Relaxed surfaces of LaIrO3 (Pnma)

Miller indices refer to the conventional cell with roughly a = 6.0 Å, b = 8.0 Å, c = 5.5 Å. A slab's termination, or an adsorbate's site, needn't be the most stable one. Unless it was free, the lattice is the bulk crystal's, which may come from another functional.

A (101) slab (24 Ir, 24 La and 72 O atoms), relaxed in r2SCAN with the first 48 atoms held:
120
Lattice="11.2823 0 0 0.1403 11.2814 0 0 0 27.7172" pbc="T T F"
O 3.386 0.558 11.821
O 9.097 6.199 11.821
O 0.459 1.02 11.895
O 9.523 3.267 11.895
O 6.17 6.661 11.895
O 3.952 8.907 11.895
O 8.844 0.378 12.059
O 3.273 6.018 12.059
Ir 2.176 2.149 12.358
Ir 7.817 2.149 12.358
Ir 5.032 4.97 12.358
Ir 10.673 4.97 12.358
Ir 2.246 7.79 12.358
Ir 7.888 7.79 12.358
Ir 5.102 10.61 12.358
Ir 10.743 10.61 12.358
O 6.791 3.921 12.657
O 1.22 9.562 12.657
O 6.112 1.032 12.82
O 3.893 3.278 12.82
O 0.541 6.673 12.82
O 9.605 8.919 12.82
O 0.967 3.74 12.894
O 6.678 9.381 12.894
La 10.686 2.197 13.982
La 5.115 7.838 13.982
La 2.378 5.134 14.162
La 8.089 10.775 14.162
O 2.019 1.427 14.313
O 9.949 4.821 14.313
O 7.73 7.068 14.313
O 4.378 10.462 14.313
O 8.315 2.074 14.403
O 4.963 5.468 14.403
O 2.744 7.715 14.403
O 10.674 11.109 14.403
La 4.604 1.762 14.555
La 10.315 7.402 14.555
La 7.578 4.699 14.734
La 2.007 10.339 14.734
O 6.015 3.155 15.822
O 0.444 8.796 15.822
O 6.441 0.223 15.896
O 3.088 3.617 15.896
O 0.87 5.863 15.896
O 8.8 9.258 15.896
O 0.191 2.974 16.06
O 5.902 8.615 16.06
O 6.496 1.615 7.227
O 4.481 3.655 7.227
O 11.276 8.351 7.159
Ir 1.149 6.988 7.319
Ir 9.927 9.523 7.319
O 1.859 10.193 7.49
Ir 5.415 0.166 7.605
Ir 3.019 2.592 7.605
Ir 7.604 2.986 7.621
Ir 5.866 4.745 7.621
O 1.819 5.341 7.589
O 8.289 10.214 7.589
Ir 0.301 0.042 7.88
Ir 2.972 8.761 7.88
O 1.363 1.789 7.97
O 4.732 9.802 7.97
O 4.077 1.24 8.415
O 8.939 3.817 8.494
O 6.714 6.07 8.494
O 10.179 1.012 8.647
O 3.924 7.345 8.647
La 2.613 5.395 9.875
La 8.353 11.007 9.875
La 11.18 2.767 10.004
La 5.691 8.324 10.004
O 7.326 2.182 10.418
O 5.059 4.478 10.418
O 11.342 5.141 10.41
La 10.561 7.645 10.43
O 8.067 8.457 10.41
O 2.277 2.921 10.503
La 7.588 4.709 10.45
O 1.66 7.87 10.46
O 10.816 10.023 10.46
La 1.98 10.313 10.497
O 5.875 10.702 10.503
La 4.907 2.061 10.591
Ir 10.484 4.753 16.339
Ir 7.668 7.603 16.339
Ir 7.562 1.914 16.39
Ir 1.898 1.954 16.364
Ir 4.793 4.717 16.39
Ir 2.044 7.568 16.391
Ir 4.903 10.335 16.364
Ir 10.519 10.411 16.391
O 3.65 0.819 16.614
O 9.422 6.52 16.605
O 0.82 0.22 16.801
O 8.709 3.644 16.836
O 6.537 5.843 16.836
O 3.156 9.279 16.801
O 9.185 0.734 16.983
O 3.633 6.354 16.983
La 2.091 4.771 18.001
La 7.722 10.492 18.001
O 6.747 1.615 18.246
O 4.484 3.906 18.246
O 1.742 2.477 18.319
O 10.981 4.913 18.327
O 7.835 8.099 18.327
O 5.424 10.172 18.319
La 10.323 2.496 18.435
O 1.391 7.501 18.356
La 5.409 7.471 18.435
O 10.443 9.759 18.356
La 10.297 7.384 18.499
La 1.726 10.062 18.551
La 4.256 1.418 18.753
La 7.033 4.16 18.759
O 2.846 0.025 19.741
O 8.861 3.235 19.75
O 6.13 5.999 19.75
